Relaxed structures from a DFT study of an O vacancy near the interface of amorphous HfO2 on amorphous InGaZnO4

They can include metastable forms and reference structures, such as a clean host or a free molecule. Learned potentials proposed many of the starting structures, and made any amorphous part.

A periodic cell (Ga20Hf40In20O159Zn20, charge +2), relaxed in r2SCAN:
259
Lattice="11 0 0 0 11 0 0 0 26.3517" pbc="T T T"
O 7.863 1.011 0.071
O 6.083 8.366 0.081
O 4.388 5.658 0.432
O 5.208 0.055 0.459
Ga 1.058 4.433 0.743
In 9.488 2.325 0.849
O 3.469 8.15 0.753
O 0.072 6.233 0.878
Zn 5.18 2.006 1.004
Zn 7.078 7.591 1.622
O 7.572 9.737 1.594
O 0.749 10.024 1.61
In 1.787 0.979 1.833
O 7.112 5.477 1.788
In 4.852 9.528 1.811
In 9.65 9.806 1.843
O 0.702 2.812 1.926
Zn 7.214 0.611 2.014
O 3.614 2.07 2.189
O 1.935 5.184 2.233
In 3.673 6.52 2.24
O 6.631 2.437 2.305
O 8.963 7.428 2.267
O 9.265 0.893 2.594
Ga 0.657 6.574 2.615
O 9.21 3.732 2.66
O 3.138 10.379 2.734
Ga 8.72 5.552 2.769
O 5.398 7.724 2.785
Zn 6.094 4.155 2.891
O 1.849 7.818 2.973
Zn 2.985 3.608 3.067
O 5.808 10.849 3.375
O 4.472 4.845 3.52
Ga 1.54 9.583 3.502
Zn 4.14 0.829 3.686
Zn 8.11 2.447 3.827
In 0.147 3.759 3.774
O 10.459 5.851 3.789
O 10.352 9.383 3.864
O 1.18 0.58 3.964
O 7.815 6 4.467
In 10.18 0.441 4.616
In 9.197 7.749 4.564
O 1.984 3.874 4.724
In 5.748 7.307 4.779
Ga 6.828 10.424 4.815
O 3.603 6.867 4.861
O 7.326 8.696 4.94
O 6.735 3.333 4.969
O 8.146 0.734 5.183
O 10.195 2.622 5.196
O 3.727 1.646 5.36
O 2.045 9.439 5.351
In 3.615 4.884 5.57
Ga 7.28 4.843 5.849
Zn 5.395 2.169 6.038
In 2.004 0.608 6.056
Ga 2.98 8.048 6.095
O 5.69 5.728 6.224
O 5.974 0.108 6.303
O 9.93 7.573 6.5
O 10.978 10.764 6.474
O 4.774 8.478 6.63
Zn 0.411 8.828 6.837
Ga 10.651 3.083 6.941
Ga 7.727 1.008 7.077
O 0.081 4.799 7.421
O 8.336 4.924 7.351
O 1.841 7.452 7.384
Ga 4.873 10.15 7.44
O 1.005 1.935 7.59
O 6.46 2.297 7.647
O 3.322 4.551 7.574
Ga 9.763 6.124 7.588
O 9.193 2.196 7.744
Zn 5.56 6.991 7.738
O 3.115 10.661 7.658
O 8.469 10.606 8.011
Zn 1.747 5.631 8.119
In 10.396 0.424 8.439
O 7.208 7.296 8.67
O 0.585 9.554 8.825
In 7.795 3.49 8.907
O 5.753 10.434 8.995
Zn 2.021 2.28 9.16
In 7.562 9.224 9.245
Ga 4.211 4.546 9.282
O 4.519 6.46 9.252
O 10.261 6.697 9.323
Ga 2.377 10 9.253
Zn 5.49 1.399 9.428
O 3.934 2.684 9.527
O 6.103 4.494 9.999
O 3.651 8.915 9.992
O 2.402 5.408 10.097
Ga 10.889 8.36 10.081
O 7.171 1.967 10.242
O 2.146 0.479 10.262
O 10.086 0.95 10.403
Ga 3.156 7.154 10.543
O 9.013 3.987 10.568
In 6.337 6.62 10.553
O 9.265 9.065 10.593
Ga 9.63 5.708 10.773
O 1.349 2.763 10.94
O 1.395 7.922 11.061
O 6.485 8.797 11.071
Ga 4.909 9.843 11.119
O 5.053 0.669 11.287
In 8.299 0.662 11.352
Zn 0.645 0.62 11.554
In 3.389 1.845 11.568
Ga 1.706 4.418 11.636
O 8.184 6.455 11.61
Zn 6.764 3.355 11.685
O 10.997 5.218 11.897
O 4.546 6.755 11.868
O 3.507 3.931 12.111
In 9.856 3.236 12.434
In 8.58 8.46 12.547
O 0.278 9.955 12.551
O 4.223 9.411 12.792
O 7.92 2.179 12.868
Ga 4.467 5.237 12.877
Ga 1.054 8.332 12.958
O 8.067 10.514 13.019
O 6.194 4.541 13.137
O 10.772 1.563 13.187
O 2.639 1.013 13.316
O 10.387 7.487 13.349
O 2.01 6.698 13.435
Zn 5.518 8.261 13.5
O 1.183 3.922 13.577
Zn 7.766 5.801 13.71
O 7.217 7.63 13.838
Zn 10.271 10.723 13.945
O 9.382 4.604 13.98
Hf 0.218 5.726 14.116
Zn 3.267 10.325 14.153
Hf 1.425 2.125 14.451
Hf 7.422 0.974 14.613
O 4.255 5.517 14.705
O 1.844 8.858 14.739
O 5.655 2.26 15.047
Hf 2.985 7.133 15.259
O 4.709 8.212 15.33
Hf 5.674 4.24 15.374
O 8.97 10.887 15.383
O 0.669 0.317 15.516
O 8.431 2.363 15.712
O 7.34 5.218 15.69
O 6.094 10.836 15.72
O 2.875 2.615 15.835
O 1.64 5.656 15.817
O 0.093 2.799 15.924
O 10.191 6.016 15.905
O 3.356 10.73 16.061
Hf 9.183 4.269 16.192
Hf 4.522 1.269 16.501
Hf 10.003 1.159 16.568
Hf 1.304 9.732 16.704
Hf 5.834 9.052 16.77
O 7.509 8.052 16.929
O 2.397 7.849 17.135
O 10.799 8.262 17.133
O 5.374 4.273 17.312
Hf 0.589 6.409 17.425
Hf 1.754 3.347 17.462
O 10.872 4.335 17.654
O 10.47 10.603 17.829
O 5.082 7.408 17.916
O 5.848 1.466 18.029
O 8.301 4.616 17.974
Hf 6.748 6.113 18.112
Hf 9.036 8.757 18.135
O 9.327 1.991 18.3
O 3.465 2.274 18.251
O 2.253 10.245 18.351
O 2.102 5.141 18.543
O 5.1 9.919 18.535
O 1.024 1.961 18.641
O 7.954 10.405 18.568
Hf 3.545 8.49 18.996
Hf 5.216 3.21 19.108
O 8.109 7.182 19.188
Hf 9.805 3.796 19.306
O 10.577 6.126 19.316
Hf 9.662 0.436 19.632
Hf 2.549 0.839 19.65
Hf 6.307 0.249 19.738
O 5.835 5.281 19.676
O 1.679 7.769 19.698
O 9.97 8.906 20
O 6.83 2.509 20.158
Hf 1.364 5.757 20.349
O 4.546 1.264 20.37
O 0.496 0.169 20.624
O 8.645 4.798 20.586
O 2.982 9.915 20.62
O 4.14 3.831 20.745
O 0.427 4.019 20.728
O 4.286 7.61 20.685
O 9.679 2.209 20.77
O 8.113 0.171 20.928
Hf 9.244 6.74 20.9
Hf 0.804 9.115 21.035
O 2.259 1.984 21.364
Hf 4.662 5.687 21.515
O 5.98 9.941 21.463
Hf 7.485 3.567 21.721
O 0.161 7.034 21.736
O 7.86 7.861 21.848
Hf 0.373 2.231 21.854
O 2.551 5.921 21.959
Hf 4.176 9.231 22.219
Hf 4.107 2.333 22.268
O 6.482 5.255 22.266
Hf 7.906 9.803 22.401
O 2.076 8.688 22.638
O 10.085 9.568 22.635
O 4.02 0.196 22.862
O 6.135 2.396 22.868
O 8.911 5.725 22.901
O 4.173 4.296 23.165
O 5.101 7.523 23.216
O 8.64 2.966 23.274
Hf 1.545 6.935 23.41
O 0.625 0.85 23.485
O 0.341 3.419 23.525
Hf 7.227 6.76 23.558
O 8.542 0.171 24.026
O 3.217 2.161 24.227
O 7.436 8.748 24.174
Hf 9.666 4.459 24.324
Hf 10.407 10.496 24.387
O 6.138 0.217 24.515
O 0.011 6.122 24.502
Hf 7.278 1.975 24.575
O 2.948 6.317 24.695
O 3.759 9.333 24.775
Hf 4.145 0.338 24.857
O 5.916 5.783 24.896
Hf 1.185 2.192 25.005
O 0.61 8.656 24.998
Hf 4.088 4.306 25.132
O 8.523 6.298 25.366
Hf 4.559 7.374 25.365
O 5.52 2.88 25.649
O 8.236 3.561 25.678
Hf 10.143 7.328 25.842
Hf 7.254 10.017 25.801
O 10.742 1.023 25.922
O 2.343 3.695 26.015
O 10.759 3.675 26
O 9.355 9.304 26.035
O 2.37 0.521 26.106
Zn 7.018 4.974 26.288
In 2.033 9.397 26.33

A periodic cell (Ga20Hf40In20O159Zn20), relaxed in r2SCAN:
259
Lattice="11 0 0 0 11 0 0 0 26.3517" pbc="T T T"
O 7.844 1.001 0.044
O 6.051 8.339 0.077
In 1.765 9.224 0.143
O 5.152 0.004 0.419
O 4.322 5.648 0.434
O 3.407 8.145 0.649
In 9.504 2.305 0.873
Ga 1.231 4.102 0.864
O 10.991 7.453 0.924
Zn 5.2 1.955 0.991
O 7.56 9.739 1.527
Zn 6.948 7.505 1.626
O 0.666 10.096 1.683
In 1.835 0.899 1.833
O 7.034 5.415 1.808
In 4.803 9.466 1.774
In 9.608 9.611 1.878
O 0.71 2.685 2.004
Zn 7.258 0.587 2.051
O 1.633 5.35 2.076
O 3.635 1.99 2.2
O 6.623 2.405 2.303
In 3.562 6.428 2.264
O 8.719 7.467 2.436
Ga 0.527 6.785 2.541
O 9.243 0.883 2.593
O 9.223 3.777 2.638
Ga 8.617 5.567 2.831
O 5.29 7.664 2.78
O 3.127 10.305 2.756
Zn 6.009 4.1 2.937
O 1.891 7.819 3.049
O 5.836 10.753 3.35
O 4.341 4.769 3.521
Zn 3.123 3.18 3.573
Ga 1.528 9.566 3.601
Zn 4.19 0.679 3.702
O 10.399 5.96 3.733
Zn 8.141 2.473 3.827
In 0.13 3.884 3.76
O 10.363 9.338 3.902
O 1.204 0.548 4.002
O 7.754 5.988 4.526
In 10.176 0.453 4.591
In 9.138 7.752 4.648
O 1.902 3.964 4.805
In 5.715 7.306 4.792
O 6.717 3.34 4.939
O 3.587 6.875 4.935
Ga 6.815 10.427 4.853
O 7.275 8.696 5.046
O 8.131 0.739 5.197
O 3.682 1.755 5.223
O 10.182 2.663 5.158
O 2.03 9.441 5.443
In 3.596 4.925 5.668
Ga 7.235 4.823 5.891
Zn 5.365 2.215 6.017
In 1.976 0.644 6.08
Ga 2.968 8.047 6.181
O 5.889 0.164 6.277
O 5.653 5.72 6.279
O 10.941 10.8 6.486
O 9.905 7.609 6.57
O 4.752 8.5 6.699
Ga 10.644 3.116 6.91
Zn 0.391 8.866 6.863
Ga 7.724 1.064 7.071
O 0.046 4.826 7.45
O 8.296 4.953 7.39
O 1.822 7.482 7.479
Ga 4.859 10.185 7.461
O 0.988 1.973 7.609
O 6.433 2.329 7.647
Ga 9.726 6.146 7.633
O 9.181 2.24 7.739
O 3.253 4.549 7.667
O 3.116 10.753 7.69
Zn 5.575 7.016 7.765
O 8.438 10.659 8.034
Zn 1.696 5.653 8.179
In 10.373 0.475 8.452
O 7.227 7.309 8.705
In 7.781 3.521 8.92
O 0.573 9.605 8.858
O 5.741 10.455 9.024
Zn 2.013 2.327 9.174
Ga 4.193 4.572 9.33
O 4.521 6.491 9.289
In 7.566 9.247 9.256
Ga 2.369 10.041 9.261
Zn 5.483 1.427 9.424
O 10.271 6.712 9.367
O 3.928 2.699 9.573
O 3.639 8.948 10.006
O 6.082 4.515 10.059
Ga 10.892 8.385 10.096
O 7.157 2 10.249
O 2.412 5.436 10.171
O 2.15 0.505 10.302
O 10.056 0.994 10.436
O 8.999 4.009 10.597
In 6.343 6.636 10.572
Ga 3.159 7.188 10.568
O 9.264 9.082 10.623
Ga 9.633 5.724 10.805
O 1.335 2.786 10.972
O 1.395 7.945 11.09
O 6.487 8.812 11.1
Ga 4.915 9.875 11.109
In 8.243 0.645 11.337
O 5.086 0.694 11.322
Zn 0.624 0.638 11.554
In 3.397 1.848 11.581
Zn 6.75 3.362 11.701
Ga 1.713 4.431 11.678
O 8.185 6.463 11.654
O 10.992 5.224 11.936
O 4.558 6.778 11.918
O 3.513 3.926 12.16
In 9.841 3.224 12.421
In 8.571 8.467 12.565
O 0.291 9.98 12.576
O 4.215 9.428 12.781
O 7.904 2.172 12.882
Ga 4.48 5.238 12.894
Ga 1.052 8.348 12.971
O 8.095 10.527 13.051
O 10.771 1.579 13.222
O 6.206 4.546 13.179
O 2.659 1.03 13.344
O 10.389 7.505 13.381
O 2.007 6.703 13.45
Zn 5.502 8.24 13.453
O 1.2 3.939 13.612
Zn 7.774 5.816 13.726
O 7.209 7.645 13.868
Zn 10.236 10.737 13.934
O 9.383 4.595 14
Hf 0.214 5.734 14.125
Zn 3.275 10.329 14.149
Hf 1.425 2.134 14.453
Hf 7.428 0.979 14.62
O 4.256 5.508 14.73
O 1.851 8.863 14.748
O 5.662 2.261 15.058
Hf 2.99 7.129 15.258
O 4.71 8.208 15.308
Hf 5.687 4.241 15.384
O 8.97 10.888 15.411
O 0.676 0.323 15.534
O 8.438 2.365 15.727
O 7.347 5.229 15.725
O 6.093 10.831 15.711
O 2.881 2.612 15.849
O 1.643 5.658 15.828
O 0.1 2.799 15.942
O 10.193 6.023 15.922
O 3.361 10.723 16.061
Hf 9.199 4.266 16.198
Hf 4.524 1.265 16.5
Hf 10.014 1.156 16.579
Hf 5.847 9.037 16.739
Hf 1.321 9.738 16.698
O 7.53 8.059 16.92
O 2.415 7.847 17.134
O 10.815 8.267 17.129
O 5.386 4.262 17.325
Hf 0.604 6.416 17.431
Hf 1.767 3.343 17.469
O 10.891 4.34 17.658
O 10.484 10.604 17.843
O 5.103 7.39 17.892
O 5.854 1.447 18.017
O 8.321 4.603 17.988
Hf 6.764 6.102 18.111
Hf 9.052 8.755 18.13
O 9.349 1.992 18.316
O 3.478 2.267 18.258
O 2.265 10.249 18.346
O 2.128 5.136 18.54
O 5.121 9.896 18.513
O 7.977 10.405 18.563
O 1.037 1.969 18.66
Hf 3.567 8.48 18.984
Hf 5.237 3.196 19.116
O 8.131 7.173 19.178
Hf 9.824 3.807 19.307
O 10.594 6.116 19.317
Hf 9.674 0.436 19.641
Hf 6.321 0.23 19.725
Hf 2.568 0.83 19.656
O 5.865 5.275 19.681
O 1.682 7.762 19.669
O 9.989 8.889 19.992
O 6.863 2.47 20.126
Hf 1.399 5.761 20.339
O 4.569 1.238 20.357
O 0.512 0.168 20.615
O 8.673 4.796 20.606
O 2.999 9.896 20.604
O 0.449 4.03 20.723
O 4.285 7.569 20.65
O 9.675 2.221 20.796
O 4.197 3.798 20.766
O 8.119 0.159 20.92
Hf 9.269 6.737 20.909
Hf 0.83 9.109 21.015
O 2.287 1.992 21.355
O 5.995 9.905 21.439
Hf 4.716 5.671 21.545
Hf 7.549 3.488 21.709
O 0.193 7.027 21.728
Hf 0.404 2.259 21.843
O 7.858 7.831 21.836
O 2.582 5.877 21.948
Hf 4.197 9.18 22.227
Hf 4.153 2.284 22.279
O 6.55 5.168 22.274
Hf 7.899 9.781 22.388
O 2.11 8.647 22.582
O 10.057 9.575 22.598
O 4.03 0.16 22.808
O 6.184 2.355 22.837
O 8.993 5.772 22.926
O 5.152 7.355 23.108
O 4.21 4.245 23.188
O 8.68 3.004 23.311
O 0.663 0.857 23.421
Hf 1.579 6.909 23.391
O 0.393 3.421 23.543
Hf 7.236 6.7 23.546
O 8.507 0.2 23.946
O 3.255 2.063 24.211
O 7.435 8.705 24.171
Hf 10.392 10.564 24.332
Hf 9.716 4.488 24.39
O 6.109 0.244 24.517
O 0.084 6.134 24.548
O 3.942 9.202 24.518
Hf 7.303 1.97 24.587
O 2.975 6.261 24.653
Hf 4.097 0.191 24.829
O 0.593 8.775 24.812
O 5.934 5.754 24.931
Hf 1.24 2.151 24.958
Hf 4.142 4.288 25.159
Hf 4.561 7.342 25.337
O 8.534 6.226 25.38
Hf 10.055 7.516 25.606
O 5.609 2.94 25.682
O 8.322 3.524 25.718
O 10.725 1.097 25.834
Hf 7.216 10.028 25.793
O 9.324 9.44 25.93
O 2.323 0.33 26.048
O 2.481 3.483 26.075
O 10.843 3.766 26.071
Zn 7.035 4.883 26.318

A periodic cell (Ga20Hf40In20O159Zn20), relaxed in r2SCAN:
259
Lattice="11 0 0 0 11 0 0 0 26.3517" pbc="T T T"
O 6.081 8.384 0.046
O 7.868 1.073 0.08
In 1.794 9.193 0.173
O 4.43 5.653 0.436
O 5.199 0.075 0.459
O 3.525 8.223 0.702
Ga 0.794 4.373 0.776
O 0.581 7.489 0.844
In 9.565 2.14 0.916
Zn 5.215 2.026 1.02
Zn 7.076 7.436 1.468
O 9.057 7.447 1.516
O 7.52 9.765 1.562
O 7.324 5.418 1.692
In 1.845 0.947 1.826
Ga 9.251 5.374 1.845
In 4.943 9.524 1.818
O 0.742 10.085 1.804
In 9.618 9.644 1.862
O 0.708 2.741 1.95
Zn 7.251 0.624 2.075
O 1.879 5.284 2.086
O 3.608 2.105 2.176
In 3.696 6.548 2.2
O 6.574 2.416 2.419
Ga 0.735 6.752 2.51
O 9.287 0.738 2.609
O 9.208 3.561 2.663
O 5.464 7.674 2.742
O 3.239 10.412 2.768
Zn 2.972 3.719 2.927
Zn 6.292 4.266 2.919
O 2.031 7.802 3.176
O 5.837 10.847 3.42
O 4.546 4.835 3.476
O 10.375 5.994 3.535
Ga 1.716 9.595 3.552
Zn 4.218 0.922 3.681
In 0.093 3.817 3.746
Zn 8.115 2.452 3.908
O 10.162 9.209 3.897
O 1.212 0.513 4.04
In 10.184 0.318 4.585
O 1.971 3.976 4.604
O 7.657 6.007 4.571
In 9.143 7.529 4.621
In 5.801 7.188 4.754
Ga 6.849 10.374 4.844
O 3.697 6.808 4.942
O 7.314 8.646 4.971
O 6.765 3.28 5.083
O 8.169 0.698 5.212
O 10.242 2.597 5.187
O 3.729 1.695 5.379
O 2.098 9.421 5.429
In 3.654 4.792 5.55
Ga 7.256 4.821 5.931
In 2.017 0.596 6.072
Zn 5.409 2.15 6.075
Ga 3.022 7.995 6.126
O 5.987 0.084 6.333
O 5.632 5.607 6.343
O 9.948 7.497 6.543
O 10.969 10.709 6.482
O 4.774 8.468 6.711
Zn 0.421 8.782 6.813
Ga 10.652 3.038 6.93
Ga 7.73 0.979 7.085
O 8.341 4.893 7.422
O 1.846 7.418 7.401
O 0.083 4.745 7.455
Ga 4.879 10.14 7.474
O 1.002 1.894 7.607
O 3.286 4.476 7.578
Ga 9.775 6.072 7.643
O 6.455 2.242 7.714
Zn 5.56 6.967 7.743
O 3.14 10.713 7.708
O 9.194 2.163 7.753
O 8.46 10.582 8.046
Zn 1.755 5.596 8.102
In 10.397 0.384 8.432
O 7.201 7.269 8.7
O 0.597 9.53 8.841
In 7.804 3.452 8.936
O 5.749 10.408 9.047
Zn 2.027 2.263 9.164
Ga 4.208 4.522 9.263
O 4.507 6.431 9.263
In 7.56 9.195 9.267
Ga 2.381 9.994 9.264
Zn 5.499 1.384 9.448
O 10.267 6.673 9.364
O 3.933 2.667 9.557
O 6.099 4.468 10.013
O 3.646 8.896 10
O 2.39 5.393 10.11
Ga 10.896 8.342 10.097
O 2.152 0.462 10.294
O 7.175 1.95 10.287
O 10.091 0.92 10.4
Ga 3.149 7.133 10.544
O 9.022 3.966 10.598
In 6.324 6.59 10.565
O 9.268 9.04 10.612
Ga 9.625 5.691 10.805
O 1.343 2.75 10.946
O 1.398 7.911 11.085
O 6.484 8.771 11.097
Ga 4.914 9.834 11.113
O 5.054 0.662 11.312
In 8.318 0.646 11.373
Zn 0.643 0.617 11.563
In 3.387 1.835 11.583
Ga 1.699 4.405 11.639
O 8.173 6.432 11.633
Zn 6.748 3.332 11.708
O 0.002 5.216 11.919
O 4.535 6.743 11.88
O 3.488 3.918 12.145
In 9.856 3.231 12.463
In 8.572 8.446 12.562
O 0.274 9.954 12.567
O 4.218 9.41 12.791
O 7.922 2.167 12.893
Ga 4.452 5.229 12.894
Ga 1.054 8.334 12.974
O 8.068 10.501 13.036
O 6.176 4.527 13.142
O 10.775 1.556 13.196
O 2.643 1.016 13.338
O 10.386 7.485 13.357
O 2.009 6.7 13.459
Zn 5.508 8.255 13.501
O 1.173 3.916 13.596
Zn 7.748 5.787 13.708
O 7.205 7.621 13.848
O 9.383 4.609 13.987
Zn 10.27 10.721 13.963
Hf 0.224 5.727 14.133
Zn 3.278 10.323 14.166
Hf 1.429 2.124 14.475
Hf 7.416 0.978 14.634
O 4.252 5.529 14.721
O 1.841 8.867 14.747
O 5.646 2.268 15.071
Hf 2.98 7.146 15.281
O 4.7 8.228 15.333
Hf 5.661 4.246 15.404
O 8.967 10.896 15.397
O 0.665 0.329 15.524
O 8.422 2.37 15.721
O 7.336 5.208 15.663
O 6.084 10.846 15.731
O 1.642 5.662 15.841
O 2.873 2.634 15.852
O 0.083 2.812 15.929
O 10.191 6.032 15.908
O 3.349 10.744 16.067
Hf 9.18 4.284 16.195
Hf 4.511 1.283 16.53
Hf 9.996 1.177 16.581
Hf 1.298 9.752 16.726
Hf 5.824 9.062 16.787
O 7.501 8.076 16.923
O 2.387 7.872 17.147
O 10.79 8.282 17.13
O 5.37 4.292 17.337
Hf 1.754 3.381 17.484
Hf 0.581 6.432 17.45
O 10.87 4.361 17.653
O 10.472 10.626 17.832
O 5.071 7.425 17.92
O 5.831 1.486 18.046
O 8.291 4.641 17.953
Hf 9.025 8.781 18.14
Hf 6.725 6.126 18.155
O 9.316 2.008 18.3
O 3.452 2.303 18.273
O 2.246 10.289 18.358
O 5.091 9.937 18.541
O 2.095 5.17 18.566
O 7.944 10.427 18.561
O 1.008 2.006 18.657
Hf 3.529 8.521 19.023
Hf 5.196 3.235 19.159
O 8.092 7.211 19.192
Hf 9.806 3.812 19.304
O 10.571 6.159 19.316
Hf 9.657 0.452 19.647
Hf 2.53 0.867 19.694
O 5.813 5.311 19.7
O 1.647 7.802 19.697
Hf 6.291 0.274 19.758
O 9.962 8.946 19.981
O 6.82 2.525 20.169
O 4.535 1.293 20.387
Hf 1.369 5.807 20.386
O 8.604 4.812 20.524
O 0.502 0.192 20.608
O 2.971 9.946 20.632
O 0.4 4.076 20.723
O 4.24 7.613 20.673
O 9.675 2.237 20.761
O 4.145 3.851 20.798
O 8.091 0.2 20.919
Hf 9.238 6.731 20.903
Hf 0.778 9.148 21.058
O 2.246 2.032 21.393
O 5.96 9.958 21.467
Hf 4.647 5.736 21.6
Hf 7.519 3.574 21.733
O 0.139 7.053 21.76
O 7.878 7.869 21.845
Hf 0.357 2.308 21.881
O 2.517 5.949 22.012
Hf 4.105 2.354 22.328
O 6.492 5.235 22.279
Hf 4.151 9.245 22.269
Hf 7.889 9.814 22.394
O 2.058 8.689 22.624
O 10.058 9.612 22.564
O 8.94 5.693 22.823
O 3.984 0.248 22.863
O 6.146 2.449 22.883
O 5.089 7.426 23.104
O 8.709 2.95 23.245
O 4.129 4.303 23.216
O 0.596 0.888 23.45
O 0.407 3.473 23.525
Hf 1.472 6.966 23.489
Hf 7.248 6.747 23.553
O 8.504 0.193 23.999
O 7.336 8.785 24.135
O 3.24 2.164 24.333
Hf 9.634 4.517 24.365
Hf 10.4 10.502 24.357
O 3.933 9.275 24.537
O 6.101 0.324 24.554
Hf 7.32 2.014 24.562
O 0.03 6.088 24.67
O 2.926 6.352 24.724
Hf 4.097 0.258 24.886
O 5.9 5.851 24.868
O 0.542 8.717 24.854
Hf 1.165 2.161 24.997
Hf 3.948 4.327 25.184
O 8.506 6.304 25.238
Hf 4.583 7.405 25.301
O 8.17 3.637 25.587
O 5.522 3.066 25.756
Hf 7.222 10.068 25.789
O 10.803 0.888 25.931
O 10.675 3.425 25.922
Hf 10.038 7.454 25.907
O 9.311 9.417 25.94
O 2.2 3.733 26.045
O 2.362 0.329 26.112
Zn 6.748 4.8 26.274
